Relaxed crystal structures

TiCl (Fm-3m), no spin, relaxed in r2SCAN:
{"group": "Fm-3m", "cell": {"a": 4.993}, "sites": [["Ti", "4a", 0, 0, 0], ["Cl", "4b", 0.5, 0.5, 0.5]]}

TiBr (Fm-3m), no spin, relaxed in r2SCAN:
{"group": "Fm-3m", "cell": {"a": 5.317}, "sites": [["Ti", "4a", 0, 0, 0], ["Br", "4b", 0.5, 0.5, 0.5]]}

TiSi (Fm-3m), no spin, relaxed in r2SCAN:
{"group": "Fm-3m", "cell": {"a": 5.089}, "sites": [["Ti", "4a", 0, 0, 0], ["Si", "4b", 0.5, 0.5, 0.5]]}

TiGe (Fm-3m), no spin, relaxed in r2SCAN:
{"group": "Fm-3m", "cell": {"a": 5.174}, "sites": [["Ti", "4a", 0, 0, 0], ["Ge", "4b", 0.5, 0.5, 0.5]]}

Ti2GaC (P63/mmc), relaxed in PBEsol:
{"group": "P6_3/mmc", "cell": {"a": 3.044, "c": 13.295}, "sites": [["Ti", "4f", "1/3", "2/3", 0.5853], ["Ga", "2c", "1/3", "2/3", 0.25], ["C", "2a", 0, 0, 0]]}
